Relaxed structures from a DFT study of interstitial C at the coincidence interface of B20 CoSi(001) with Ta-terminated WC-type TaN(0001)

They can include metastable forms and reference structures, such as a clean host or a free molecule. Learned potentials proposed many of the starting structures, and made any amorphous part.

A periodic cell (CCo80N63Si80Ta84), relaxed in r2SCAN with the first 74 atoms held:
308
Lattice="8.7644 0 0 -4.3822 17.5288 0 -0.3116 -1.0505 22.454" pbc="T T T"
Co 3.882 3.992 0.503
Co -0.502 4.121 0.508
Co 3.947 8.681 0.545
Co -0.561 8.758 0.528
Si 7.466 1.862 0.631
Si 3.067 6.29 0.577
Si -1.336 6.476 0.585
Si 2.982 1.716 0.663
Si 3.086 10.933 0.671
Si -1.466 11.014 0.71
Co -0.606 13.179 0.732
Co -0.593 17.106 0.742
Co 4.016 17.264 0.721
Co 4.055 13.082 0.756
Si 3.081 15.164 0.82
Si 1.692 13.062 0.906
Si -1.637 15.138 0.925
Si 1.684 17.248 0.906
Si 1.688 8.6 0.998
Si 1.69 4.043 1.128
Si 6.053 4.155 1.085
Co 0.833 6.434 1.306
Co 5.19 6.435 1.349
Si 6.054 8.641 1.275
Co 0.816 10.894 1.315
Co 5.2 1.917 1.366
Co 0.803 1.946 1.489
Co 0.853 15.151 1.524
Si -2.711 17.23 1.525
Co 5.17 10.843 1.577
Si -2.705 12.961 1.594
Co -3.662 15.147 1.78
N -0.018 4.941 19.437
N -0.019 -0.039 19.543
N 2.909 -0.026 19.532
N 5.828 0.007 19.532
N 7.292 2.448 19.5
N 1.429 2.474 19.473
N 4.379 2.505 19.486
N 2.913 4.954 19.464
N 5.825 4.983 19.461
N -1.473 7.415 19.494
N 1.437 7.44 19.463
N 4.38 7.473 19.518
N 0.001 9.927 19.483
N 2.921 9.933 19.542
N -2.922 9.959 19.544
N -1.463 12.439 19.6
N 1.44 12.474 19.552
N 4.381 12.469 19.633
N -2.93 14.991 19.624
N 0.008 15.025 19.561
N 2.909 14.967 19.618
Ta -1.467 4.138 20.834
Ta 2.89 1.722 20.862
Ta 2.886 6.648 20.875
Ta -1.422 9.074 20.869
Ta 4.372 -0.806 21.004
Ta 7.263 -0.847 20.96
Ta 0.023 1.628 21.005
Ta 5.803 1.726 21.044
Ta 1.437 4.118 21.017
Ta 4.364 4.226 20.956
Ta 0.008 6.552 20.969
Ta 5.821 6.644 21.05
Ta 1.441 9.048 21.025
Ta 4.381 9.159 21.033
Ta 0.008 11.543 21.02
Ta 2.894 11.606 20.99
Ta -1.439 14.159 20.99
Ta 1.46 -0.855 21.132
Ta 1.414 14.095 21.057
Ta -2.907 11.592 21.153
Ta 4.412 14.145 21.185
Co -1.415 5.437 2.613
Co 2.979 5.4 2.641
Co 7.326 0.996 2.732
Si 3.872 3.239 2.726
Si -0.546 3.276 2.73
Si -0.507 7.732 2.702
Si 3.845 7.711 2.708
Co -1.401 9.899 2.743
Co 2.934 9.85 2.7
Co 3.008 1.014 2.821
Si -0.48 12.111 2.866
Si 3.813 12.088 2.908
Co 2.926 14.169 2.883
Si -0.497 16.394 2.944
Co -1.401 14.216 2.982
Si 3.785 16.44 2.965
Si 0.831 5.485 3.449
Si 5.223 5.483 3.468
Si 0.825 9.909 3.522
Si 0.813 1.08 3.635
Si 5.227 1.058 3.583
Co 1.721 3.222 3.59
Co 6.095 3.218 3.573
Co 1.708 7.658 3.56
Co 6.101 7.656 3.563
Si 5.213 9.891 3.62
Si 0.833 14.234 3.711
Co -2.669 12.021 3.782
Co 1.692 12.017 3.773
Si -3.571 14.243 3.824
Co -2.672 16.377 3.827
Co 1.697 16.36 3.803
Co -0.503 4.177 4.83
Co 3.907 4.166 4.828
Si 3.016 6.318 4.844
Si -1.371 6.322 4.864
Co -0.504 8.576 4.861
Co 3.881 8.562 4.868
Co 3.901 -0.213 5.04
Co 8.259 -0.211 5.041
Si 3.014 1.921 4.975
Si 7.384 1.922 4.966
Si -1.354 10.703 5.038
Si 3.007 10.689 5.027
Co -0.494 12.929 5.08
Co 3.87 12.918 5.076
Si 2.998 15.064 5.148
Si -1.367 15.075 5.163
Si 1.635 4.129 5.666
Si 6.035 4.118 5.696
Co 0.75 6.383 5.702
Co 5.156 6.382 5.718
Si 1.633 8.526 5.711
Si 6.033 8.519 5.742
Co 0.756 1.983 5.824
Co 5.172 1.97 5.825
Si 1.619 -0.256 5.903
Si 6.021 -0.276 5.901
Co 0.757 10.743 5.896
Co 5.139 10.751 5.909
Si -2.741 12.876 5.95
Si 1.639 12.87 5.934
Co -3.631 15.13 6.023
Co 0.768 15.114 6.004
Si 3.836 3.305 7.047
Co -1.435 5.447 7.003
Co 2.953 5.449 6.95
Co 2.938 1.081 7.137
Co 7.33 1.074 7.138
Si -0.574 3.301 7.136
Si -0.572 7.677 7.131
Si 3.83 7.69 7.082
Co -1.446 9.807 7.145
Co 2.93 9.805 7.135
Si -0.561 12.039 7.324
Si 3.821 12.038 7.337
Co -1.451 14.201 7.296
Co 2.939 14.193 7.283
Si -0.556 16.455 7.298
Si 3.817 16.468 7.365
Si 0.776 5.46 7.766
Si 5.21 5.508 7.818
Co 1.671 3.308 7.894
Co 1.65 7.643 7.891
Si 0.749 1.177 8.02
Si 5.209 1.152 8
Co 6.102 3.249 7.985
Co 6.058 7.617 7.974
Si 0.782 9.836 8.011
Si 5.207 9.861 8.02
Si 0.812 14.253 8.14
Co -2.688 11.988 8.196
Co 1.672 11.96 8.158
Si -3.6 14.28 8.155
Co 1.706 16.409 8.181
Co -2.712 16.463 8.155
Co 3.899 4.238 9.075
Si 2.962 6.324 9.198
Co 3.856 8.542 9.243
Si 2.979 2.048 9.319
Co -0.63 4.272 9.32
Co -0.565 8.541 9.346
Co 3.859 -0.094 9.355
Co 8.204 -0.069 9.53
Si -1.494 6.401 9.543
Co -0.531 12.972 9.489
Co 3.834 12.962 9.513
Si 2.978 10.612 9.638
Si -1.396 15.203 9.62
Co 0.778 6.315 9.845
Si -1.391 10.725 9.766
Si 2.97 15.123 9.838
Si 7.334 2.103 9.902
Si 1.849 4.274 9.95
Si 5.941 4.301 10.029
Co 0.866 2.231 10.107
Co 5.004 2.174 10.131
Co 4.979 6.375 10.069
Si 1.691 8.338 10.082
Si 5.951 8.442 10.143
Si 5.955 -0.053 10.209
Si 1.681 0.068 10.177
Si -2.771 12.997 10.25
Co 0.797 10.518 10.29
Co 5.156 10.665 10.288
Si 1.599 12.802 10.251
Co 0.72 15.198 10.318
Co -3.556 15.291 10.335
C 0.228 4.886 10.947
Ta 4.366 4.148 12.127
Ta 2.896 6.667 12.122
Ta 2.922 1.57 12.155
Ta 7.379 4.066 12.229
Ta 4.336 9.149 12.243
Ta -1.433 9.233 12.218
Ta -1.45 14.164 12.247
Ta -0.005 1.493 12.277
Ta 5.86 1.594 12.327
Ta 5.893 6.647 12.277
Ta -0.002 6.673 12.254
Ta 2.929 11.641 12.254
Ta 0.003 11.745 12.319
Ta 4.359 14.074 12.336
Ta 2.932 16.561 12.274
Ta 0 16.673 12.293
Ta 1.495 4.054 12.392
Ta 1.477 9.237 12.4
Ta -2.931 11.66 12.44
Ta 1.488 14.171 12.42
Ta -2.949 16.575 12.446
N 1.454 2.386 13.742
N 4.381 2.445 13.677
N 5.856 4.943 13.668
N -0.008 4.976 13.736
N 2.937 4.982 13.7
N -1.452 7.511 13.724
N 1.463 7.48 13.728
N 4.391 7.467 13.697
N -0.002 -0.105 13.824
N 2.918 -0.062 13.775
N 5.839 -0.086 13.773
N 7.328 2.435 13.756
N -0.011 10.02 13.774
N 2.944 9.989 13.786
N 5.84 9.961 13.761
N -1.46 12.501 13.819
N 1.458 12.47 13.814
N 4.389 12.456 13.85
N -2.925 14.924 13.819
N -0.008 14.985 13.786
N 2.939 14.952 13.84
Ta 4.385 4.124 15.114
Ta 7.303 4.122 15.146
Ta 2.926 6.633 15.126
Ta 5.844 6.631 15.145
Ta -0.004 1.604 15.19
Ta 2.923 1.614 15.155
Ta 5.841 1.614 15.18
Ta 1.465 4.119 15.174
Ta -0.001 6.64 15.156
Ta -1.461 9.141 15.177
Ta 1.46 9.139 15.206
Ta 4.386 9.132 15.185
Ta -0.003 11.649 15.231
Ta 2.923 11.64 15.232
Ta -1.46 14.141 15.238
Ta -0.003 16.643 15.212
Ta 2.917 16.634 15.226
Ta -2.92 11.638 15.261
Ta 1.459 14.138 15.259
Ta 4.382 14.13 15.268
Ta -2.921 16.629 15.253
N 7.298 2.448 16.616
N 1.456 2.451 16.615
N 4.379 2.461 16.6
N -0.003 4.96 16.594
N 2.924 4.962 16.584
N 5.834 4.962 16.583
N -1.468 7.46 16.606
N 1.46 7.461 16.606
N 4.381 7.463 16.605
N -0.003 9.969 16.646
N -0.006 -0.059 16.672
N 2.918 -0.05 16.655
N 5.837 -0.049 16.656
N 2.925 9.968 16.656
N 5.837 9.965 16.658
N -1.465 12.475 16.698
N 1.46 12.471 16.689
N 4.38 12.471 16.712
N -2.926 14.967 16.712
N -0.006 14.978 16.688
N 2.922 14.97 16.705
Ta 2.914 1.629 18.049
Ta -1.474 4.126 18.023
Ta 1.453 4.129 18.049
Ta 4.375 4.136 18.034
Ta -0.008 6.622 18.044
Ta 2.917 6.627 18.032
Ta -0.012 1.619 18.08
Ta 5.832 1.632 18.08
Ta 5.832 6.631 18.059
Ta -1.469 9.123 18.064
Ta 1.459 9.127 18.086
Ta 4.38 9.132 18.098
Ta -0.004 11.633 18.119
Ta 2.92 11.633 18.131
Ta -1.464 14.143 18.149
Ta 1.455 14.144 18.146
Ta -2.931 16.648 18.147
Ta 2.912 16.648 18.119
Ta -0.007 16.661 18.111
Ta -2.926 11.636 18.163
Ta 4.378 14.14 18.188

A periodic cell (CCo80N63Si80Ta84), relaxed in r2SCAN with the first 74 atoms held:
308
Lattice="8.7644 0 0 -4.3822 17.5288 0 -0.3116 -1.0505 22.454" pbc="T T T"
Co 3.882 3.992 0.503
Co -0.502 4.121 0.508
Co 3.947 8.681 0.545
Co -0.561 8.758 0.528
Si 7.466 1.862 0.631
Si 3.067 6.29 0.577
Si -1.336 6.476 0.585
Si 2.982 1.716 0.663
Si 3.086 10.933 0.671
Si -1.466 11.014 0.71
Co -0.606 13.179 0.732
Co -0.593 17.106 0.742
Co 4.016 17.264 0.721
Co 4.055 13.082 0.756
Si 3.081 15.164 0.82
Si 1.692 13.062 0.906
Si -1.637 15.138 0.925
Si 1.684 17.248 0.906
Si 1.688 8.6 0.998
Si 1.69 4.043 1.128
Si 6.053 4.155 1.085
Co 0.833 6.434 1.306
Co 5.19 6.435 1.349
Si 6.054 8.641 1.275
Co 0.816 10.894 1.315
Co 5.2 1.917 1.366
Co 0.803 1.946 1.489
Co 0.853 15.151 1.524
Si -2.711 17.23 1.525
Co 5.17 10.843 1.577
Si -2.705 12.961 1.594
Co -3.662 15.147 1.78
N -0.018 4.941 19.437
N -0.019 -0.039 19.543
N 2.909 -0.026 19.532
N 5.828 0.007 19.532
N 7.292 2.448 19.5
N 1.429 2.474 19.473
N 4.379 2.505 19.486
N 2.913 4.954 19.464
N 5.825 4.983 19.461
N -1.473 7.415 19.494
N 1.437 7.44 19.463
N 4.38 7.473 19.518
N 0.001 9.927 19.483
N 2.921 9.933 19.542
N -2.922 9.959 19.544
N -1.463 12.439 19.6
N 1.44 12.474 19.552
N 4.381 12.469 19.633
N -2.93 14.991 19.624
N 0.008 15.025 19.561
N 2.909 14.967 19.618
Ta -1.467 4.138 20.834
Ta 2.89 1.722 20.862
Ta 2.886 6.648 20.875
Ta -1.422 9.074 20.869
Ta 4.372 -0.806 21.004
Ta 7.263 -0.847 20.96
Ta 0.023 1.628 21.005
Ta 5.803 1.726 21.044
Ta 1.437 4.118 21.017
Ta 4.364 4.226 20.956
Ta 0.008 6.552 20.969
Ta 5.821 6.644 21.05
Ta 1.441 9.048 21.025
Ta 4.381 9.159 21.033
Ta 0.008 11.543 21.02
Ta 2.894 11.606 20.99
Ta -1.439 14.159 20.99
Ta 1.46 -0.855 21.132
Ta 1.414 14.095 21.057
Ta -2.907 11.592 21.153
Ta 4.412 14.145 21.185
Co -1.42 5.436 2.615
Co 2.976 5.399 2.645
Co 7.321 0.99 2.728
Si 3.868 3.237 2.728
Si -0.551 3.273 2.727
Si -0.509 7.728 2.707
Si 3.842 7.705 2.716
Co 2.934 9.842 2.704
Co -1.401 9.893 2.746
Co 3.007 1.011 2.82
Si -0.48 12.103 2.868
Si 3.812 12.08 2.911
Co 2.926 14.161 2.882
Si -0.499 16.389 2.943
Co -1.4 14.209 2.982
Si 3.782 16.434 2.963
Si 0.828 5.482 3.453
Si 5.216 5.48 3.474
Si 0.825 9.897 3.529
Si 0.81 1.073 3.631
Si 5.223 1.052 3.58
Co 1.718 3.218 3.591
Co 6.089 3.214 3.57
Co 1.707 7.648 3.575
Co 6.097 7.65 3.572
Si 5.21 9.88 3.626
Si 0.833 14.223 3.709
Co -2.669 12.009 3.785
Co 1.694 12.003 3.778
Si -3.572 14.232 3.822
Co -2.672 16.367 3.824
Co 1.695 16.35 3.802
Co -0.511 4.169 4.823
Co 3.896 4.162 4.833
Si -1.373 6.316 4.868
Si 3.009 6.307 4.869
Co 3.88 8.549 4.887
Co -0.504 8.564 4.874
Co 3.9 -0.222 5.038
Co 8.254 -0.224 5.036
Si 3.007 1.916 4.977
Si 7.372 1.907 4.956
Si -1.354 10.689 5.047
Si 3.006 10.674 5.04
Co -0.492 12.915 5.082
Co 3.872 12.904 5.08
Si 2.998 15.051 5.146
Si -1.366 15.063 5.161
Si 1.624 4.13 5.664
Si 6.02 4.11 5.689
Co 0.748 6.369 5.715
Co 5.149 6.371 5.742
Si 1.63 8.508 5.737
Co 0.74 1.961 5.811
Co 5.162 1.963 5.825
Si 6.034 8.5 5.763
Si 1.616 -0.271 5.896
Co 0.758 10.725 5.907
Co 5.142 10.732 5.923
Si 1.641 12.855 5.938
Si 1.636 17.241 5.897
Si -2.74 12.86 5.952
Co -3.631 15.115 6.02
Co 0.77 15.099 6.001
Co -1.454 5.429 6.986
Co 2.944 5.434 6.995
Co 2.943 1.06 7.13
Co 7.322 1.059 7.133
Si -0.608 3.287 7.106
Si 3.841 3.305 7.067
Si 3.834 7.675 7.107
Si -0.586 7.651 7.152
Co -1.442 9.787 7.163
Co 2.933 9.787 7.154
Si -0.557 12.025 7.328
Si 3.824 12.023 7.343
Co -1.447 14.186 7.294
Co 2.942 14.178 7.282
Si -0.553 16.438 7.291
Si 3.817 16.453 7.362
Co 1.667 3.242 7.822
Si 0.735 5.471 7.802
Si 5.214 5.496 7.854
Co 1.63 7.604 7.927
Si 0.748 1.137 8.004
Si 5.205 1.133 7.995
Co 6.061 3.248 7.98
Co 6.083 7.587 8.017
Si 0.782 9.816 8.021
Si 5.21 9.836 8.035
Si 0.816 14.238 8.138
Co -2.71 16.443 8.146
Co 1.677 11.943 8.162
Co -2.685 11.974 8.198
Si -3.598 14.264 8.153
Co 1.712 16.396 8.182
Co -0.626 4.224 9.245
Co 3.891 4.241 9.181
Si 2.969 6.334 9.226
Co 3.862 -0.119 9.347
Si 2.97 2.021 9.322
Co 3.858 8.51 9.277
Co -0.554 8.519 9.368
Co 8.219 -0.065 9.535
Co -0.524 12.958 9.489
Co 3.838 12.954 9.517
Si 2.987 10.6 9.648
Si -1.391 15.182 9.609
Si 1.611 4.195 9.74
Si -1.433 6.345 9.85
Si -1.383 10.707 9.757
Si 2.976 15.116 9.842
Si 7.336 2.1 9.929
Si 5.992 4.256 10.03
Co 0.783 6.252 10.003
Co 5.011 2.132 10.128
Co 0.849 2.209 10.127
Co 5.032 6.359 10.07
Si 1.686 8.328 10.09
Si 5.96 -0.066 10.206
Si 1.699 0.041 10.17
Si 5.962 8.431 10.154
Co 0.804 10.506 10.3
Co 5.165 10.657 10.29
Si 1.606 12.799 10.251
Si -2.764 12.987 10.251
Co 0.723 15.189 10.313
Co -3.549 15.28 10.333
C 2.957 4.936 10.832
Ta 2.908 6.674 12.148
Ta 2.921 1.563 12.156
Ta 1.461 4.14 12.243
Ta 4.413 4.139 12.162
Ta 7.372 4.05 12.217
Ta -1.435 9.253 12.225
Ta -1.452 14.17 12.248
Ta -0.002 1.516 12.28
Ta 5.868 1.583 12.331
Ta -0.014 6.713 12.258
Ta 5.902 6.661 12.299
Ta 4.35 9.167 12.254
Ta 2.933 11.647 12.256
Ta 0.005 11.755 12.319
Ta 4.359 14.079 12.337
Ta 2.934 16.568 12.279
Ta -0.003 16.671 12.29
Ta 1.477 9.255 12.405
Ta -2.932 11.667 12.447
Ta 1.487 14.174 12.421
Ta -2.956 16.586 12.446
N 1.464 2.431 13.692
N 4.386 2.446 13.685
N 7.327 2.444 13.748
N 0.011 4.992 13.702
N 2.936 4.979 13.663
N 5.864 4.96 13.686
N -1.454 7.524 13.732
N 1.463 7.495 13.73
N 4.394 7.478 13.715
N -0.003 -0.094 13.826
N 2.915 -0.058 13.774
N 5.84 -0.083 13.776
N -0.011 10.029 13.78
N 2.944 9.999 13.79
N 5.843 9.971 13.771
N -1.459 12.508 13.821
N 1.458 12.476 13.816
N -2.925 14.931 13.82
N -0.008 14.991 13.787
N 2.938 14.958 13.841
N 4.389 12.464 13.854
Ta 2.923 1.627 15.142
Ta 1.464 4.128 15.13
Ta 4.387 4.128 15.115
Ta 7.309 4.129 15.135
Ta 0.004 6.645 15.149
Ta 2.927 6.639 15.127
Ta 0.002 1.618 15.183
Ta 5.843 1.619 15.181
Ta 5.846 6.638 15.153
Ta -1.46 9.149 15.183
Ta 1.463 9.145 15.209
Ta 4.386 9.137 15.19
Ta 2.923 11.647 15.235
Ta -0.002 11.655 15.234
Ta -1.46 14.148 15.239
Ta -0.004 16.649 15.211
Ta 2.919 16.641 15.227
Ta -2.919 11.645 15.265
Ta 1.46 14.145 15.26
Ta 4.382 14.137 15.269
Ta -2.92 16.638 15.252
N 1.459 2.462 16.601
N 4.379 2.465 16.598
N 7.301 2.455 16.612
N 0.003 4.962 16.582
N 2.92 4.963 16.573
N 5.838 4.965 16.583
N -1.464 7.464 16.607
N 1.46 7.464 16.606
N 4.382 7.467 16.609
N -0.002 9.973 16.648
N -0.005 -0.051 16.67
N 2.918 -0.043 16.652
N 5.838 -0.044 16.656
N 2.925 9.973 16.659
N 5.838 9.969 16.662
N -1.465 12.48 16.7
N 1.461 12.476 16.69
N 4.38 12.476 16.714
N -2.925 14.973 16.712
N -0.006 14.983 16.688
N 2.923 14.975 16.706
Ta 2.913 1.633 18.045
Ta -1.472 4.128 18.019
Ta 1.453 4.131 18.039
Ta 4.375 4.138 18.032
Ta -0.007 6.622 18.041
Ta 2.917 6.628 18.031
Ta -0.011 1.624 18.076
Ta 5.833 1.635 18.079
Ta 5.833 6.632 18.061
Ta -1.468 9.125 18.066
Ta 1.46 9.129 18.087
Ta 4.38 9.134 18.1
Ta -0.003 11.636 18.121
Ta 2.92 11.636 18.132
Ta -1.464 14.146 18.15
Ta 1.456 14.148 18.147
Ta -2.93 16.652 18.146
Ta -0.007 16.665 18.111
Ta 2.913 16.652 18.119
Ta -2.926 11.639 18.165
Ta 4.378 14.143 18.189

A periodic cell (CCo80N63Si80Ta84), relaxed in r2SCAN with the first 74 atoms held:
308
Lattice="8.7644 0 0 -4.3822 17.5288 0 -0.3116 -1.0505 22.454" pbc="T T T"
Co 3.882 3.992 0.503
Co -0.502 4.121 0.508
Co 3.947 8.681 0.545
Co -0.561 8.758 0.528
Si 7.466 1.862 0.631
Si 3.067 6.29 0.577
Si -1.336 6.476 0.585
Si 2.982 1.716 0.663
Si 3.086 10.933 0.671
Si -1.466 11.014 0.71
Co -0.606 13.179 0.732
Co -0.593 17.106 0.742
Co 4.016 17.264 0.721
Co 4.055 13.082 0.756
Si 3.081 15.164 0.82
Si 1.692 13.062 0.906
Si -1.637 15.138 0.925
Si 1.684 17.248 0.906
Si 1.688 8.6 0.998
Si 1.69 4.043 1.128
Si 6.053 4.155 1.085
Co 0.833 6.434 1.306
Co 5.19 6.435 1.349
Si 6.054 8.641 1.275
Co 0.816 10.894 1.315
Co 5.2 1.917 1.366
Co 0.803 1.946 1.489
Co 0.853 15.151 1.524
Si -2.711 17.23 1.525
Co 5.17 10.843 1.577
Si -2.705 12.961 1.594
Co -3.662 15.147 1.78
N -0.018 4.941 19.437
N -0.019 -0.039 19.543
N 2.909 -0.026 19.532
N 5.828 0.007 19.532
N 7.292 2.448 19.5
N 1.429 2.474 19.473
N 4.379 2.505 19.486
N 2.913 4.954 19.464
N 5.825 4.983 19.461
N -1.473 7.415 19.494
N 1.437 7.44 19.463
N 4.38 7.473 19.518
N 0.001 9.927 19.483
N 2.921 9.933 19.542
N -2.922 9.959 19.544
N -1.463 12.439 19.6
N 1.44 12.474 19.552
N 4.381 12.469 19.633
N -2.93 14.991 19.624
N 0.008 15.025 19.561
N 2.909 14.967 19.618
Ta -1.467 4.138 20.834
Ta 2.89 1.722 20.862
Ta 2.886 6.648 20.875
Ta -1.422 9.074 20.869
Ta 4.372 -0.806 21.004
Ta 7.263 -0.847 20.96
Ta 0.023 1.628 21.005
Ta 5.803 1.726 21.044
Ta 1.437 4.118 21.017
Ta 4.364 4.226 20.956
Ta 0.008 6.552 20.969
Ta 5.821 6.644 21.05
Ta 1.441 9.048 21.025
Ta 4.381 9.159 21.033
Ta 0.008 11.543 21.02
Ta 2.894 11.606 20.99
Ta -1.439 14.159 20.99
Ta 1.46 -0.855 21.132
Ta 1.414 14.095 21.057
Ta -2.907 11.592 21.153
Ta 4.412 14.145 21.185
Co -1.407 5.442 2.618
Co 2.987 5.406 2.649
Co 7.335 1.002 2.731
Si 3.881 3.247 2.731
Si -0.537 3.283 2.732
Si -0.498 7.731 2.71
Si 3.852 7.71 2.72
Co 2.944 9.844 2.704
Co -1.391 9.894 2.744
Co 3.016 1.019 2.819
Si -0.471 12.109 2.861
Si 3.821 12.087 2.902
Co 2.935 14.17 2.879
Si -0.488 16.4 2.94
Co -1.39 14.217 2.976
Si 3.795 16.448 2.96
Si 0.843 5.493 3.461
Si 5.233 5.491 3.478
Si 0.836 9.903 3.527
Si 0.825 1.09 3.633
Si 5.238 1.067 3.579
Co 1.732 3.232 3.599
Co 6.105 3.227 3.577
Co 1.718 7.654 3.584
Co 6.111 7.656 3.578
Si 5.223 9.885 3.624
Si 0.845 14.238 3.7
Co -2.655 12.017 3.777
Co 1.705 12.012 3.768
Si -3.555 14.248 3.816
Co -2.661 16.384 3.82
Co 1.708 16.369 3.793
Co -0.482 4.184 4.833
Co 3.923 4.177 4.839
Si -1.348 6.326 4.88
Si 3.032 6.324 4.873
Co -0.484 8.571 4.88
Co 3.897 8.561 4.895
Co 3.92 -0.204 5.032
Co 8.277 -0.205 5.033
Si 3.03 1.931 4.973
Si 7.403 1.932 4.963
Si -1.336 10.697 5.037
Si 3.022 10.686 5.026
Co -0.478 12.929 5.065
Co 3.888 12.927 5.057
Si -1.347 15.084 5.148
Si 3.018 15.078 5.131
Si 1.647 4.142 5.687
Si 6.056 4.126 5.702
Co 0.77 6.38 5.744
Co 5.176 6.393 5.748
Si 1.651 8.521 5.747
Co 0.772 1.989 5.82
Co 5.193 1.976 5.821
Si 6.056 8.515 5.767
Si 6.044 -0.266 5.891
Si 1.637 -0.246 5.895
Co 0.778 10.736 5.896
Co 5.165 10.747 5.905
Si -2.71 12.885 5.929
Si 1.655 12.888 5.908
Co -3.608 15.14 6.007
Co 0.789 15.127 5.98
Si 3.864 3.31 7.042
Co -1.407 5.44 7.009
Co 2.969 5.455 6.986
Co 2.966 1.08 7.127
Co 7.361 1.079 7.128
Si 3.858 7.697 7.137
Si -0.543 3.311 7.153
Si -0.56 7.658 7.167
Co -1.408 9.801 7.16
Co 2.982 9.825 7.16
Si -0.541 12.048 7.299
Si 3.877 12.111 7.261
Co -1.419 14.217 7.276
Co 2.969 14.219 7.262
Si -0.528 16.463 7.281
Si 3.849 16.481 7.36
Si 5.26 5.52 7.846
Co 1.699 3.286 7.886
Si 0.787 5.461 7.861
Co 1.678 7.62 7.949
Si 0.779 1.176 8.024
Si 5.243 1.153 7.991
Co 6.135 3.244 7.983
Co 6.084 7.613 8.039
Si 0.813 9.834 8.008
Si 5.246 9.855 8.019
Co 1.682 12.017 8.105
Si -3.556 14.298 8.14
Si 0.833 14.281 8.114
Co -2.681 16.472 8.146
Co -2.654 12.004 8.173
Co 1.739 16.422 8.174
Co 3.966 4.223 9.067
Si 3.001 6.311 9.247
Co 3.898 -0.102 9.34
Si 3.015 2.033 9.305
Co -0.556 4.219 9.331
Si 3.141 10.843 9.329
Co -0.51 8.502 9.371
Co 3.859 8.64 9.39
Co 8.249 -0.05 9.546
Co -0.485 12.973 9.461
Co 3.901 12.992 9.513
Si -1.359 15.199 9.606
Si -1.309 10.703 9.728
Si 3.011 15.156 9.823
Si 7.374 2.118 9.932
Si 1.956 4.221 9.932
Si -1.398 6.321 9.886
Si 5.984 4.282 10.031
Co 0.908 2.248 10.147
Co 5.037 2.166 10.125
Co 0.883 6.16 10.067
Co 4.999 6.369 10.093
Si 1.601 8.224 10.107
Si 5.986 -0.046 10.206
Si 1.733 0.056 10.174
Si 6.01 8.432 10.163
Co 0.89 10.613 10.242
Si 1.643 12.877 10.225
Si -2.7 12.994 10.245
Co 5.27 10.689 10.26
Co 0.76 15.199 10.307
Co -3.518 15.282 10.32
C 2.713 9.71 10.771
Ta 4.349 4.132 12.119
Ta 2.904 1.583 12.157
Ta 7.324 4.052 12.24
Ta 2.892 6.584 12.167
Ta -1.451 9.234 12.241
Ta 2.919 11.617 12.221
Ta -1.445 14.163 12.248
Ta -0.019 1.511 12.276
Ta 5.851 1.584 12.33
Ta 1.398 4.122 12.305
Ta 5.88 6.642 12.302
Ta -0.028 6.676 12.281
Ta 4.342 9.1 12.254
Ta 0.004 11.734 12.304
Ta 4.357 14.084 12.325
Ta 2.935 16.566 12.278
Ta -0.006 16.672 12.282
Ta 1.452 9.165 12.428
Ta -2.928 11.652 12.435
Ta 1.49 14.169 12.428
Ta -2.962 16.585 12.442
N 1.446 2.412 13.704
N 4.365 2.446 13.676
N 5.832 4.938 13.678
N -0.034 4.987 13.735
N 2.907 4.959 13.675
N -1.471 7.505 13.743
N 4.379 7.457 13.725
N -0.011 -0.098 13.826
N 2.909 -0.061 13.768
N 5.831 -0.089 13.771
N 7.308 2.439 13.753
N 1.444 7.457 13.758
N -0.015 10.017 13.788
N 2.935 9.969 13.768
N 5.83 9.958 13.768
N -1.464 12.499 13.81
N 1.457 12.461 13.8
N 4.373 12.45 13.829
N -2.927 14.925 13.81
N -0.012 14.985 13.786
N 2.937 14.953 13.839
Ta 2.911 1.616 15.145
Ta 1.445 4.118 15.146
Ta 4.369 4.118 15.112
Ta 7.289 4.119 15.147
Ta 2.913 6.626 15.139
Ta -0.01 1.608 15.186
Ta 5.83 1.611 15.181
Ta -0.015 6.636 15.168
Ta 5.831 6.628 15.16
Ta -1.47 9.141 15.185
Ta 1.452 9.137 15.218
Ta 4.376 9.129 15.192
Ta -0.006 11.648 15.227
Ta 2.917 11.635 15.221
Ta -1.465 14.14 15.234
Ta -2.928 16.63 15.249
Ta -0.01 16.642 15.209
Ta 2.913 16.634 15.226
Ta -2.928 11.637 15.256
Ta 1.456 14.136 15.258
Ta 4.377 14.127 15.26
N 7.291 2.447 16.615
N 1.449 2.453 16.605
N 4.369 2.459 16.597
N -0.01 4.954 16.593
N 2.91 4.954 16.58
N 5.825 4.957 16.586
N -1.476 7.459 16.614
N 1.452 7.457 16.614
N 4.372 7.461 16.613
N -0.008 9.969 16.649
N -0.01 -0.058 16.67
N 2.912 -0.05 16.651
N 5.832 -0.05 16.655
N 2.92 9.967 16.655
N 5.831 9.966 16.66
N -1.469 12.474 16.693
N 1.457 12.469 16.685
N 4.375 12.469 16.707
N -2.93 14.967 16.708
N -0.01 14.978 16.685
N 2.92 14.969 16.703
Ta 2.909 1.628 18.046
Ta -1.478 4.124 18.024
Ta 1.448 4.127 18.045
Ta 4.37 4.134 18.033
Ta -0.012 6.62 18.048
Ta 2.912 6.624 18.036
Ta -0.015 1.619 18.078
Ta 5.828 1.63 18.079
Ta 5.828 6.629 18.064
Ta -1.472 9.123 18.067
Ta 1.456 9.127 18.089
Ta 4.377 9.132 18.101
Ta -0.006 11.633 18.119
Ta 2.918 11.633 18.128
Ta -1.466 14.143 18.147
Ta 1.453 14.144 18.145
Ta -2.933 16.648 18.145
Ta 2.91 16.648 18.118
Ta -0.01 16.66 18.11
Ta -2.929 11.637 18.161
Ta 4.376 14.139 18.185
